Relaxed surfaces of Cs2Mg2S3O12 (P213)

Miller indices refer to the conventional cell with roughly a = 10.2 Å. A slab's termination, or an adsorbate's site, needn't be the most stable one. Unless it was free, the lattice is the bulk crystal's, which may come from another functional.

A (111) slab (16 Cs, 16 Mg, 96 O and 24 S atoms), relaxed in r2SCAN with the first 63 atoms held:
152
Lattice="14.3712 0 0 7.1856 12.4458 0 0 0 29.1311" pbc="T T F"
S 5.527 2.321 12.256
S 9.597 3.626 12.256
S 6.432 6.498 12.256
O 14.777 5.849 12.357
O 12.048 9.171 12.357
O 16.289 9.873 12.357
O 5.391 0.864 12.467
O 10.928 4.237 12.467
Mg 12.899 4.998 12.487
O 5.238 7.346 12.467
Mg 17.964 8.672 12.487
Mg 12.25 11.221 12.487
O 11.185 0.061 12.939
O 1.646 2.729 12.939
O 8.726 9.656 12.939
O 13.699 3.292 13.332
O 19.042 10.217 13.332
O 10.373 11.382 13.332
O 5.913 2.944 13.549
O 8.865 3.649 13.549
O 6.779 5.853 13.549
Cs 8.175 0.571 13.757
Cs 3.593 5.081 13.757
Cs 9.789 6.794 13.757
S 14.975 2.93 13.978
S 9.422 10.458 13.978
S 18.717 11.503 13.978
Cs 14.371 8.297 14.057
O 12.573 5.675 14.463
O 17.541 8.051 14.463
O 13 11.165 14.463
O 14.794 1.656 14.707
O 8.408 11.252 14.707
O 19.911 11.985 14.707
Mg 7.186 4.149 14.769
O 15.417 3.982 14.909
O 10.111 9.549 14.909
O 17.586 11.36 14.909
Cs 3.593 1.355 15.074
Cs 11.401 2.434 15.074
Cs 6.563 8.657 15.074
S 12.437 5.962 15.907
S 17.361 7.789 15.907
S 13.316 11.14 15.907
Mg 0 0 15.951
O 7.853 2.576 15.971
O 5.49 4.357 15.971
O 8.214 5.513 15.971
O 16.318 6.742 16.064
O 12.051 7.389 16.064
O 14.745 10.761 16.064
O 5.916 0.044 16.464
O 11.375 5.102 16.464
O 4.265 7.301 16.464
O 13.721 5.731 16.589
O 16.918 9.017 16.589
O 12.474 10.143 16.589
O 9.238 0.754 16.728
O 3.219 4.068 16.728
O 9.099 7.623 16.728
Mg 15.61 4.864 16.792
Mg 10.778 8.941 16.792
Mg 16.725 11.087 16.792
Cs 0 0 8.041
O 13.036 2.841 8.591
O 19.764 9.869 8.591
O 10.314 12.182 8.591
Mg 14.371 8.297 9.789
S 13.283 2.848 10.018
S 19.634 10.079 10.018
S 10.197 11.964 10.018
O 15.134 6.588 10.067
O 12.509 8.491 10.067
O 15.47 9.813 10.067
O 14.697 2.388 10.277
O 9.091 10.97 10.277
O 19.326 11.534 10.277
Mg 7.186 4.149 10.583
O 13.093 4.173 10.629
O 18.582 9.252 10.629
O 11.439 11.466 10.629
O 2.596 0.794 10.695
O 12.385 1.851 10.695
O 6.576 9.8 10.695
O 16.467 4.789 10.948
O 10.285 8.236 10.948
O 16.361 11.866 10.948
Mg 10.938 0.517 11.043
Mg 2.165 2.715 11.043
Mg 8.454 9.214 11.043
O 6.607 2.502 11.242
O 8.901 4.471 11.242
O 6.049 5.474 11.242
S 15.793 6.051 11.291
S 11.715 8.189 11.291
S 15.606 10.651 11.291
O 9.702 2.246 11.76
O 4.28 2.921 11.76
O 12.087 6.853 11.784
O 16.764 7.041 11.784
O 7.575 7.279 11.76
O 14.263 10.997 11.784
Cs 0 0 12.096
S 8.555 2.01 17.141
S 4.649 4.032 17.141
S 8.353 6.403 17.141
O 1.718 0.189 17.24
O 13.349 1.394 17.24
O 6.49 10.863 17.24
O 4.924 2.656 17.628
O 9.609 2.936 17.628
O 7.024 6.854 17.628
O 14.729 3.323 17.737
O 9.885 10.474 17.737
O 18.5 11.094 17.737
Mg 5.773 0.914 18.181
O 7.612 1.764 18.235
S 13.603 2.485 18.212
Mg 10.694 4.542 18.181
O 4.907 4.972 18.235
O 9.038 5.71 18.235
Mg 5.091 6.99 18.181
S 19.789 10.538 18.212
S 9.722 11.869 18.212
O 3.869 0.087 18.325
O 12.361 3.307 18.325
Cs 14.371 8.297 18.269
O 5.327 9.052 18.325
O 16.165 5.633 18.765
O 11.167 8.075 18.765
O 15.781 11.183 18.765
O 13.923 1.974 19.548
O 11.443 5.759 19.544
O 18.033 7.03 19.544
O 20.071 11.07 19.548
O 9.12 11.847 19.548
O 13.637 12.102 19.544
Cs 10.94 0.937 19.709
Cs 2.527 2.503 19.709
Cs 8.089 9.006 19.709
S 16.849 6.206 19.967
S 11.321 7.197 19.967
S 14.943 11.489 19.967
O 15.916 7.123 20.645
O 12.583 7.547 20.645
O 14.616 10.222 20.645
O 17.261 5.13 20.867
O 10.184 7.378 20.867
O 15.669 12.383 20.867
Cs 13.87 4.901 20.994
Cs 17.563 9.561 20.994
Cs 11.681 10.43 20.994

A (301) slab (32 Cs, 32 Mg, 192 O and 48 S atoms), relaxed in r2SCAN with the first 142 atoms held:
304
Lattice="10.162 0 0 0 32.135 0 0 0 30.5459" pbc="T T F"
Cs 5.781 8.919 12.42
O 2.517 13.303 12.523
O 7.214 24.413 12.54
O 2.676 28.665 12.453
O 0.194 13.913 12.574
O 7.486 1.799 12.715
O 9.973 31.604 12.711
O 5.962 31.42 12.767
O 1.832 5.474 12.938
S 2.327 9.36 12.874
O 5.093 19.701 12.942
O 3.249 21.284 12.852
O 5.27 16.583 13.06
O 7.645 18.472 13.083
Cs 2.981 31.578 13.141
O 9.281 16.697 13.216
Mg 1.5 20.23 13.153
S 4.672 21.09 13.189
S 0.409 5.427 13.324
O 2.948 8.089 13.308
O 0.931 9.421 13.338
O 9.231 25.496 13.315
Mg 4.205 12.3 13.361
O 5.069 14.201 13.373
Cs 2.1 16.346 13.42
O 9.968 18.991 13.408
O 3.092 10.481 13.479
Mg 8.662 14.751 13.521
O 1.989 26.594 13.494
S 3.819 2.865 13.593
S 7.835 25.169 13.65
Cs 9.462 28.479 13.585
O 6.547 29.205 13.582
S 8.9 18.023 13.739
Cs 4.381 24.544 13.748
S 2.754 27.854 13.683
Mg 3.581 6.137 13.811
O 1.466 23.818 13.75
O 7.07 26.429 13.838
O 4.887 1.897 13.924
Cs 7.181 4.542 13.913
O 8.173 10.406 13.853
O 10.15 6.686 13.96
Mg 9.286 8.588 13.971
O 6.012 11.467 13.994
O 8.029 12.798 14.024
S 5.49 15.461 14.008
O 4.15 27.526 14.017
O 4.2 4.191 14.117
S 9.753 31.933 14.143
Mg 6.581 0.658 14.179
O 2.564 2.415 14.249
Cs 8.062 21.445 14.191
O 0.189 4.304 14.273
O 0.012 1.187 14.391
O 6.913 15.414 14.395
S 7.408 11.528 14.458
O 8.33 31.739 14.48
O 2.405 19.089 14.617
O 4.892 21.418 14.622
O 0.881 21.603 14.565
O 5.275 6.975 14.759
O 7.598 7.584 14.81
O 2.133 28.61 14.793
Cs 0.7 11.969 14.912
S 1.262 22.978 14.942
O 7.757 24.357 14.879
Mg 5.957 27.813 15.024
O 0.405 31.007 14.961
O 4.676 15.712 15.218
O 8.696 17.98 15.197
O 3.615 12.548 15.349
O 9.757 14.817 15.328
Mg 0.876 2.715 15.522
S 6.343 7.551 15.604
Cs 5.781 18.559 15.634
O 5.486 31.657 15.585
O 2.676 6.171 15.667
O 2.517 22.944 15.736
O 7.214 1.918 15.753
O 0.194 23.553 15.787
O 9.973 9.11 15.924
O 7.486 11.439 15.929
O 5.962 8.925 15.981
S 2.327 19.001 16.088
O 3.249 30.925 16.065
O 1.832 15.114 16.151
O 5.093 29.341 16.155
O 5.27 26.224 16.273
O 7.645 28.113 16.297
Cs 2.981 9.083 16.355
O 9.281 26.338 16.429
Mg 1.5 29.87 16.367
S 4.672 30.73 16.403
O 9.231 3.002 16.529
S 0.409 15.067 16.538
O 2.948 17.73 16.522
O 0.931 19.062 16.552
Mg 4.205 21.94 16.575
O 5.069 23.842 16.586
Cs 2.1 25.987 16.633
O 9.968 28.631 16.622
O 1.989 4.099 16.707
O 3.092 20.122 16.693
Mg 8.662 24.392 16.735
Cs 9.462 5.985 16.798
O 6.547 6.71 16.796
S 3.819 12.506 16.807
S 7.835 2.675 16.863
S 2.754 5.359 16.896
O 1.466 1.324 16.964
Cs 4.381 2.049 16.961
Mg 3.581 15.777 17.025
S 8.9 27.663 16.953
O 7.07 3.935 17.052
O 4.887 11.538 17.138
Cs 7.181 14.182 17.126
O 8.173 20.047 17.067
O 4.15 5.032 17.231
O 10.15 16.327 17.173
Mg 9.286 18.228 17.185
O 6.012 21.107 17.208
O 8.029 22.439 17.238
S 5.49 25.102 17.222
O 4.2 13.831 17.33
S 9.753 9.438 17.357
Mg 6.581 10.299 17.393
Cs 8.062 31.085 17.405
O 2.564 12.056 17.463
O 0.189 13.945 17.486
O 0.012 10.827 17.604
O 6.913 25.055 17.608
O 8.33 9.244 17.694
S 7.408 21.168 17.672
O 2.405 28.729 17.831
O 4.892 31.059 17.835
O 0.881 31.243 17.779
O 2.133 6.115 18.006
O 5.275 16.615 17.972
O 7.598 17.225 18.023
O 7.757 1.863 18.093
Cs 0.7 21.61 18.126
Cs 0.747 24.883 8.143
O 2.399 31.783 8.152
O 7.311 20.367 8.277
O 4.923 19.982 8.548
O 3.581 25.146 8.891
O 9.819 27.562 8.883
Cs 4.057 15.185 8.996
O 4.995 12.4 9.086
O 2.313 18.739 9.247
S 6.158 20.446 9.158
O 6.985 14.707 9.37
O 8.886 16.224 9.527
O 10.133 22.203 9.451
O 5.008 6.611 9.648
O 2.831 11.489 9.57
O 5.961 21.891 9.582
S 2.41 31.83 9.581
O 4.793 10.052 9.703
Cs 2.998 21.778 9.666
O 1.859 28.15 9.682
Cs 2.092 6.785 9.847
Cs 9.365 19.228 9.786
O 9.123 6.901 9.928
O 7.747 8.918 9.92
S 4.307 11.406 9.911
O 10.154 9.085 10.01
S 0.445 27.96 10.046
O 3.093 0.973 10.075
O 4.733 4.265 10.08
S 7.666 15.668 10.207
O 3.15 30.704 10.211
O 1.032 31.881 10.174
Mg 1.357 10.499 10.285
S 3.934 25.419 10.274
O 6.43 19.656 10.422
Mg 4.437 2.343 10.454
S 8.938 8.308 10.452
Cs 7.577 11.957 10.517
O 1.341 14.059 10.519
S 2.469 18.129 10.544
O 4.294 26.863 10.471
Cs 7.267 27.013 10.541
O 6.231 1.696 10.638
O 6.792 16.754 10.634
O 1.591 16.883 10.59
O 10.048 29.218 10.626
O 8.438 0.776 10.708
Mg 8.393 5.224 10.726
S 5.146 5.585 10.65
O 5.142 24.624 10.674
Mg 3.514 28.75 10.661
O 8.154 3.159 10.832
Mg 0.111 15.636 10.783
O 3.85 17.691 10.845
S 9.849 22.508 10.856
Mg 9.406 31.079 10.907
O 6.565 5.484 11.118
O 8.398 22.368 11.134
Mg 6.504 23.041 11.053
O 0.094 23.918 11.1
O 0.326 26.906 11.099
S 7.568 1.841 11.231
O 2.815 25.06 11.184
O 2.42 9.374 11.406
O 4.514 11.775 11.36
O 8.291 14.952 11.404
O 0.775 11.897 11.494
O 5.335 29.446 11.5
Cs 0.786 2.326 11.601
O 1.997 19.015 11.629
O 7.645 30.101 11.624
Mg 5.803 18.211 11.691
S 1.259 13.265 11.772
O 0.416 21.58 11.751
O 4.348 5.894 11.859
O 8.898 8.228 11.93
O 3.611 2.877 12.139
O 9.766 5.156 12.1
Mg 0.955 25.27 12.264
O 5.49 22.034 12.408
S 6.363 30.049 12.374
O 0.409 8.494 18.138
S 1.282 0.48 18.172
Mg 6.036 5.258 18.282
O 4.685 25.372 18.446
O 8.692 27.651 18.407
O 3.817 22.3 18.616
O 9.429 24.635 18.687
O 5.497 8.948 18.795
S 6.34 17.263 18.774
O 2.564 0.427 18.922
O 7.078 11.513 18.917
Mg 0.722 12.317 18.855
Cs 5.867 28.202 18.945
O 0.254 1.082 19.046
O 3.21 15.577 19.142
O 5.856 18.631 19.052
O 7.501 21.155 19.14
O 9.595 18.753 19.186
S 2.487 28.687 19.315
O 5.407 3.622 19.446
O 7.896 5.468 19.361
O 5.175 6.61 19.446
O 3.317 8.161 19.412
O 1.484 25.045 19.428
Mg 1.423 7.487 19.493
Mg 4.325 31.585 19.639
S 4.768 8.021 19.69
O 8.931 12.837 19.701
O 3.073 27.369 19.714
Mg 5.192 14.892 19.763
Mg 3.312 25.305 19.82
O 3.357 29.752 19.838
O 4.967 1.311 19.92
Mg 8.595 1.778 19.885
O 0.061 5.904 19.872
O 1.711 13.775 19.912
S 0.065 24.944 19.895
O 1.15 28.832 19.908
Cs 2.186 3.516 20.005
S 7.55 12.4 20.002
O 6.672 13.645 19.956
O 6.422 16.469 20.027
Cs 2.496 18.571 20.029
O 9.375 3.665 20.075
O 1.349 10.872 20.124
S 3.857 22.22 20.094
Mg 9.518 28.185 20.092
S 9.015 5.109 20.272
S 2.585 14.86 20.338
Mg 6.438 20.029 20.261
O 8.231 31.959 20.335
O 6.113 30.782 20.372
S 5.526 2.568 20.5
O 5.073 21.443 20.536
O 9.814 26.263 20.465
O 8.174 29.556 20.471
S 9.388 19.122 20.635
O 2.666 21.61 20.625
O 4.042 23.627 20.618
Cs 7.173 23.743 20.698
Cs 4.284 11.3 20.76
O 9.874 20.476 20.843
O 6.94 2.379 20.864
Cs 8.079 8.751 20.88
O 10.089 23.917 20.897
O 0.88 8.637 20.964
O 3.805 14.304 21.019
O 7.912 19.04 20.976
S 7.491 30.834 20.965
O 5.052 8.325 21.095
O 1.904 15.821 21.176
O 7.394 11.789 21.299
S 1.077 10.083 21.388
Cs 9.138 15.343 21.55
O 10.076 18.128 21.46
O 4.738 2.966 21.663
O 8.662 5.382 21.655
O 10.004 10.546 21.998
O 2.23 10.161 22.269
Cs 5.828 5.645 22.403
O 7.48 30.88 22.394

A (201) slab (24 Cs, 24 Mg, 144 O and 36 S atoms), relaxed in r2SCAN with the first 84 atoms held:
228
Lattice="10.162 0 0 0 22.7229 0 0 0 29.9352" pbc="T T F"
O 0.189 2.926 12.428
O 10.15 5.328 12.454
O 3.092 9.153 12.515
Mg 9.286 7.209 12.735
Mg 4.205 10.97 12.656
O 8.173 9.025 12.875
O 5.069 12.85 12.936
O 5.27 15.253 12.963
O 9.281 15.343 13.134
O 5.486 20.728 13.051
O 6.012 10.055 13.165
Mg 8.662 13.374 13.161
O 5.275 5.501 13.286
Cs 2.1 14.967 13.286
O 7.645 17.119 13.254
O 5.093 18.356 13.287
Mg 0.876 1.175 13.44
O 7.598 6.097 13.423
O 8.029 11.369 13.383
O 3.249 19.936 13.422
O 7.214 0.354 13.556
S 7.408 10.05 13.633
O 9.968 17.587 13.648
Mg 1.5 18.849 13.571
S 5.49 14.007 13.744
S 4.672 19.696 13.729
S 8.9 16.581 13.839
O 2.676 4.576 14.072
Cs 0.7 10.423 14.144
O 6.913 13.906 14.119
S 6.343 5.951 14.205
O 9.231 1.317 14.476
O 9.973 7.449 14.742
O 3.615 10.934 14.659
O 1.466 22.317 14.67
Cs 4.381 0.313 14.77
S 7.835 0.946 14.761
O 1.989 2.378 14.809
O 5.962 7.258 14.772
Cs 8.062 19.905 14.771
O 2.405 17.513 14.859
O 9.757 13.183 14.959
O 4.676 14.084 14.977
O 7.07 2.167 15.126
O 7.486 9.755 15.076
S 2.754 3.599 15.174
Cs 9.462 4.232 15.165
Cs 2.981 7.362 15.165
O 4.892 19.818 15.193
O 0.881 20.009 15.163
O 6.547 4.95 15.265
O 8.696 16.333 15.276
O 4.15 3.227 15.459
S 1.262 21.317 15.73
O 1.832 13.361 15.816
Cs 5.781 16.845 15.791
O 7.757 22.691 15.864
S 3.819 10.686 16.096
S 9.753 7.572 16.206
S 0.409 13.26 16.192
O 4.887 9.681 16.287
S 2.327 17.218 16.303
O 2.133 4.19 16.379
Mg 6.581 8.418 16.364
Mg 5.957 3.369 16.496
O 8.33 7.332 16.513
O 2.517 21.171 16.512
O 0.012 8.912 16.648
Cs 7.181 12.301 16.649
O 2.948 15.898 16.553
O 0.194 21.767 16.649
O 2.564 10.148 16.682
O 4.2 11.924 16.802
Mg 3.581 13.894 16.774
O 0.931 17.212 16.77
O 0.405 6.539 16.885
O 0.189 12.015 16.972
O 10.15 14.417 16.999
O 3.092 18.242 17.06
Mg 4.205 20.059 17.201
Mg 9.286 16.298 17.279
O 8.173 18.115 17.42
O 5.27 1.619 17.508
O 5.069 21.939 17.481
O 8.406 0.184 7.823
O 6.321 1.476 7.976
Cs 2.265 6.122 7.994
O 8.475 2.542 8.38
O 4.329 3.95 8.415
Cs 4.285 14.872 8.436
S 7.638 1.3 8.492
O 5.187 6.209 8.495
O 9.166 6.156 8.487
O 4.954 9.661 8.601
O 4.59 12.058 8.582
O 7.855 8.196 8.716
O 0.084 8.248 8.945
O 2.725 10.569 8.897
O 5.163 19.296 8.857
O 7.581 19.711 8.877
Mg 8.367 4.421 9.012
O 7.003 14.024 9.039
Cs 0.992 1.546 9.108
S 5.114 4.909 9.162
S 8.993 7.46 9.211
S 4.194 10.772 9.156
Mg 8.115 21.606 9.318
O 6.52 4.416 9.418
Cs 7.504 11.082 9.535
O 2.408 18.113 9.56
Mg 1.372 9.481 9.665
S 6.303 19.627 9.666
O 8.995 15.128 9.791
O 7.656 0.833 9.95
O 1.614 13.006 10
O 9.985 21.299 10.104
O 3.574 1.589 10.181
S 7.604 14.67 10.189
O 6.182 21.062 10.186
Cs 3.083 20.99 10.33
O 9.677 4.061 10.441
O 2.542 8.105 10.412
Mg 0.509 14.591 10.424
O 1.853 15.937 10.401
Cs 9.404 18.027 10.377
O 4.537 5.113 10.531
O 4.434 10.813 10.642
O 6.864 15.886 10.569
O 8.873 7.177 10.66
S 2.616 17.226 10.683
O 0.568 10.932 10.783
O 6.49 18.708 10.805
Cs 5.775 7.837 10.928
O 4.021 16.845 10.889
O 1.779 4.29 11.185
S 1.225 12.191 11.176
O 7.736 13.728 11.318
S 3.794 1.493 11.606
S 0.389 4.168 11.645
S 9.798 21.362 11.596
O 8.339 21.142 11.802
O 4.959 0.584 11.855
S 2.378 8.018 11.884
O 0.185 13.072 11.853
Mg 5.869 17.004 11.942
O 2.044 17.779 11.927
Mg 6.485 22.064 11.95
Cs 7.054 3.152 12.083
O 2.322 11.978 12.105
O 0.03 22.684 12.058
Mg 3.555 4.759 12.203
O 0.939 8.14 12.211
O 0.402 20.282 12.232
O 2.609 0.894 12.284
O 4.111 2.783 12.256
O 2.931 6.752 12.348
O 8.012 20.516 17.588
O 9.192 1.761 17.679
O 7.69 3.651 17.652
O 5.483 6.985 17.703
O 6.02 19.127 17.724
Mg 8.636 22.509 17.732
O 7.403 15.289 17.83
Cs 1.973 1.393 17.852
O 5.111 4.583 17.878
Mg 1.404 5.204 17.985
O 7.125 9.489 18.008
Mg 0.788 10.263 17.993
O 10.04 3.96 18.08
O 3.258 6.126 18.133
O 5.266 14.195 18.082
S 7.459 19.25 18.051
S 5.47 0.376 18.29
S 8.875 3.052 18.329
S 4.717 5.906 18.339
O 2.655 13.54 18.617
O 6.86 0.255 18.75
S 6.306 15.077 18.76
O 9.102 10.423 19.046
Cs 0.694 19.431 19.007
O 1.409 8.56 19.13
O 5.649 16.336 19.152
S 7.697 10.042 19.253
O 9.515 16.454 19.293
O 3.792 20.09 19.276
O 1.783 11.381 19.366
O 9.618 22.154 19.404
O 4.596 0.484 19.494
O 6.934 11.331 19.534
Mg 5.59 12.676 19.511
O 7.623 19.163 19.523
Cs 8.164 6.278 19.605
Cs 4.323 9.24 19.558
O 1.101 6.205 19.749
S 2.523 12.598 19.746
O 8.655 2.955 19.754
O 4.904 5.968 19.831
O 6.695 14.262 19.935
O 2.575 3.711 19.985
O 3.914 12.139 20.144
S 1.222 7.641 20.27
Mg 6.453 17.786 20.27
O 7.489 9.155 20.375
Cs 2.423 16.185 20.4
O 1.439 0.128 20.518
Mg 3.034 5.661 20.617
S 3.912 19.808 20.724
Cs 6.073 2.999 20.827
S 9.275 16.495 20.779
S 0.033 22.358 20.773
Mg 3.286 0.123 20.923
O 1.922 13.244 20.896
O 7.806 16.699 21.039
O 5.165 19.019 20.99
O 2.5 7.556 21.058
O 0.082 7.971 21.079
O 2.774 19.072 21.219
O 10.035 17.607 21.334
S 2.557 3.245 21.443
O 9.671 15.21 21.353
O 0.106 21.058 21.44
O 4.085 21.111 21.448
O 9.41 0.595 21.52
Cs 9.366 12.396 21.5
O 3.395 2.002 21.555
Cs 7.346 21.145 21.941
O 1.24 3.069 21.96
O 3.325 4.361 22.112
